Relaxed structures from a DFT study of SiMe3(NHSiMe3) adsorbed on bare anatase TiO2(101)

They can include metastable forms and reference structures, such as a clean host or a free molecule. Learned potentials proposed many of the starting structures, and made any amorphous part.

A slab (C6H19NO160Si2Ti80), relaxed in r2SCAN+rVV10 with the first 60 atoms held:
268
Lattice="15.2732 0 0 -6.3596 12.6643 0 0 0 37" pbc="T T F"
O 1.022 1.132 5
O 8.659 1.132 5
O -1.777 3.665 5
O 5.859 3.665 5
O 3.06 6.198 5
O 10.697 6.198 5
O 0.261 8.731 5
O 7.897 8.731 5
O -2.538 11.264 5
O 5.098 11.264 5
O 3.832 1.424 5.66
O 11.469 1.424 5.66
O 1.033 3.957 5.66
O 8.669 3.957 5.66
O -1.767 6.49 5.66
O 5.87 6.49 5.66
O 3.071 9.023 5.66
O 10.707 9.023 5.66
O 0.272 11.556 5.66
O 7.908 11.556 5.66
Ti 2.092 2.314 5.878
Ti 9.729 2.314 5.878
Ti -0.707 4.847 5.878
Ti 6.929 4.847 5.878
Ti -3.506 7.38 5.878
Ti 4.13 7.38 5.878
Ti 1.331 9.913 5.878
Ti 8.968 9.913 5.878
Ti -1.468 12.445 5.878
Ti 6.168 12.445 5.878
Ti 0.23 0.257 6.408
Ti 7.866 0.257 6.408
O 6.208 1.238 6.402
O 13.845 1.238 6.402
Ti 5.067 2.79 6.408
Ti 12.704 2.79 6.408
O 3.409 3.77 6.402
O 11.046 3.77 6.402
Ti 2.268 5.323 6.408
Ti 9.905 5.323 6.408
O 0.61 6.303 6.402
O 8.247 6.303 6.402
Ti -0.531 7.856 6.408
Ti 7.105 7.856 6.408
O -2.189 8.836 6.402
O 5.447 8.836 6.402
Ti -3.331 10.389 6.408
Ti 4.306 10.389 6.408
O -4.988 11.369 6.402
O 2.648 11.369 6.402
O 1.455 1.611 7.378
O 9.092 1.611 7.378
O -1.344 4.144 7.378
O 6.293 4.144 7.378
O 3.494 6.676 7.378
O 11.13 6.676 7.378
O 0.694 9.209 7.378
O 8.331 9.209 7.378
O -2.105 11.742 7.378
O 5.532 11.742 7.378
O 12.418 2.473 8.449
O 1.983 5.005 8.448
O -0.816 7.538 8.448
O 6.821 7.537 8.449
O -3.615 10.071 8.447
O 4.021 10.071 8.449
O 1.223 12.604 8.449
O 8.858 12.604 8.448
O 4.782 2.473 8.451
O 9.618 5.003 8.453
Ti 1.116 1.236 9.321
Ti 8.754 1.236 9.321
Ti -1.683 3.768 9.322
Ti 5.954 3.766 9.32
Ti 3.156 6.3 9.321
Ti 10.788 6.295 9.322
Ti 0.357 8.833 9.321
Ti 7.991 8.833 9.321
Ti -2.443 11.367 9.32
Ti 5.193 11.367 9.322
O 2.783 0.265 9.385
O 10.42 0.265 9.385
O -0.016 2.798 9.385
O 7.62 2.797 9.387
O 4.822 5.329 9.386
O 12.457 5.329 9.386
O 2.023 7.864 9.384
O 9.658 7.861 9.385
O -0.776 10.396 9.385
O 6.86 10.396 9.385
O 5.191 0.111 9.922
O 12.827 0.111 9.925
O 2.391 2.644 9.924
O 10.027 2.643 9.927
O -0.409 5.177 9.922
O 7.229 5.175 9.927
O -3.207 7.709 9.921
O 4.43 7.709 9.924
O 1.631 10.242 9.924
O 9.267 10.242 9.921
Ti 4.044 1.658 9.991
Ti 11.683 1.661 9.989
Ti 1.246 4.194 9.987
Ti 8.882 4.192 9.998
Ti -1.554 6.727 9.986
Ti 6.085 6.726 9.989
Ti -4.352 9.256 9.984
Ti 3.286 9.259 9.988
Ti 0.486 11.791 9.987
Ti 8.123 11.791 9.988
O 0.402 0.449 10.845
O 8.038 0.45 10.847
O 5.241 2.978 10.848
O 12.876 2.981 10.846
O 2.441 5.513 10.845
O 10.075 5.51 10.849
O -0.358 8.045 10.844
O 7.277 8.047 10.845
O -3.157 10.58 10.844
O 4.48 10.579 10.845
O 10.638 8.941 11.946
O 3.761 1.339 11.954
O 11.397 1.346 11.955
O 0.963 3.877 11.952
O 8.594 3.871 11.967
O -1.837 6.41 11.951
O 5.802 6.407 11.954
O 3.003 8.943 11.952
O 0.2 11.478 11.951
O 7.839 11.475 11.952
Ti 0.116 0.134 12.81
Ti 7.757 0.135 12.808
Ti 4.956 2.663 12.805
Ti 12.591 2.666 12.813
Ti 2.157 5.196 12.81
Ti 9.787 5.188 12.814
Ti -0.641 7.727 12.809
Ti 6.993 7.73 12.812
Ti -3.44 10.265 12.803
Ti 4.196 10.264 12.81
O 6.609 1.68 12.885
O 14.246 1.682 12.874
O 3.814 4.214 12.874
O 11.445 4.213 12.878
O 1.013 6.746 12.874
O 8.648 6.744 12.872
O -1.785 9.28 12.869
O 5.85 9.28 12.875
O -4.587 11.812 12.872
O 3.052 11.815 12.873
O 1.379 1.528 13.414
O 9.015 1.526 13.428
O -1.419 4.061 13.412
O 6.216 4.056 13.429
O 3.42 6.593 13.409
O 11.056 6.591 13.41
O 0.623 9.124 13.406
O 8.257 9.125 13.41
O -2.181 11.656 13.421
O 5.459 11.659 13.412
Ti 3.041 0.552 13.484
Ti 10.686 0.557 13.479
Ti 0.247 3.092 13.477
Ti 7.881 3.087 13.509
Ti -2.553 5.625 13.477
Ti 5.087 5.622 13.479
Ti 2.289 8.156 13.477
Ti 9.923 8.15 13.466
Ti -0.512 10.684 13.471
Ti 7.125 10.688 13.477
O 4.213 1.853 14.344
O 1.42 4.387 14.348
O -1.378 6.919 14.347
O -4.177 9.448 14.339
O 3.46 9.451 14.349
O 0.664 11.979 14.346
O 8.295 11.987 14.348
O 11.856 1.856 14.352
O 9.056 4.387 14.36
O 6.262 6.919 14.35
O 2.698 0.186 15.431
O 10.36 0.176 15.421
O -0.093 2.721 15.422
O 12.386 5.249 15.422
O 4.741 5.265 15.421
O 1.953 7.779 15.421
O 9.589 7.781 15.411
O -0.83 10.301 15.414
O 6.791 10.316 15.421
O 7.549 2.713 15.459
O 5.603 0.565 16.372
O 13.232 0.56 16.395
Ti 11.574 1.541 16.395
Ti 3.941 1.55 16.36
O 2.792 3.097 16.385
O 10.432 3.094 16.401
Ti 1.135 4.072 16.392
Ti 8.77 4.071 16.403
O -0.004 5.625 16.39
O 7.636 5.628 16.398
Ti -1.661 6.604 16.392
Ti 5.979 6.606 16.394
O -2.796 8.159 16.385
O 4.84 8.158 16.394
Ti -4.454 9.149 16.361
Ti 3.179 9.135 16.392
O 2.039 10.685 16.392
O 9.681 10.699 16.382
Ti 0.385 11.683 16.369
Ti 8.023 11.675 16.391
Ti -0.727 2.015 16.921
Ti 11.747 4.549 16.922
Ti 4.109 4.553 16.917
Ti 1.314 7.079 16.921
Ti 8.96 7.087 16.917
Ti -1.477 9.608 16.912
Ti 6.159 9.614 16.921
Ti 3.359 12.139 16.917
Ti 6.912 2.014 16.985
Ti -4.276 12.155 16.956
O 0.335 0.379 17.14
O 7.983 0.365 17.124
O 5.167 2.919 17.114
O 12.807 2.905 17.148
O 10.013 5.444 17.147
O -0.423 7.967 17.146
O 7.215 7.972 17.145
O -3.207 10.51 17.101
O 4.415 10.498 17.148
O 2.367 5.436 17.151
O 3.174 0.685 17.794
O 10.779 0.664 17.8
O 0.347 3.196 17.801
O 7.995 3.215 17.827
O -2.454 5.733 17.801
O 5.185 5.728 17.8
O 2.386 8.261 17.799
O 10.027 8.281 17.783
O -0.419 10.812 17.793
O 7.233 10.795 17.798
H 5.644 1.002 18.771
H -4.983 10.661 18.982
H -2.809 8.758 19.139
H -1.34 11.324 19.594
H 7.097 0.647 19.749
C 6.149 1.187 19.725
H -4.76 12.284 19.729
H 6.335 2.254 19.862
C -4.811 11.206 19.916
H 3.01 1.802 20.101
C -2.843 8.864 20.228
N -1.877 11.61 20.407
H 9.564 11.031 20.514
H -3.618 8.163 20.551
H -1.889 8.525 20.636
Si -3.233 10.612 20.774
Si 4.928 0.51 20.989
C 3.452 1.654 21.089
H 3.739 2.63 21.49
H 2.674 1.254 21.744
C -3.534 10.651 22.618
H 0.26 12.432 22.641
C 5.748 0.425 22.666
H -4.385 10.02 22.886
H 6.077 1.413 22.998
H -3.757 11.661 22.972
H -2.66 10.292 23.165
H 5.061 0.035 23.42

The free adsorbate (C6H19NSi2), relaxed in r2SCAN+rVV10:
28
C6H19NSi2
Si -0.972 1.237 -0.199
C 0.169 2.716 -0.08
H 0.567 2.984 -1.062
H -0.351 3.59 0.319
H 1.02 2.509 0.574
C -2.395 1.654 -1.336
H -3.111 0.831 -1.396
H -2.045 1.869 -2.349
H -2.932 2.538 -0.986
C -1.61 0.843 1.515
H -0.805 0.561 2.197
H -2.327 0.02 1.49
H -2.11 1.712 1.949
C 1.835 -2.165 -1.487
Si 0.911 -1.292 -0.117
C 2.115 -0.401 1.004
C -0.018 -2.559 0.9
N -0.162 -0.148 -0.851
H 1.148 -2.677 -2.165
H 2.514 -2.919 -1.083
H 2.428 -1.464 -2.077
H 2.722 0.313 0.444
H 1.605 0.149 1.799
H 2.791 -1.111 1.487
H 0.662 -3.287 1.349
H -0.734 -3.107 0.283
H -0.578 -2.085 1.71
H -0.339 -0.312 -1.833
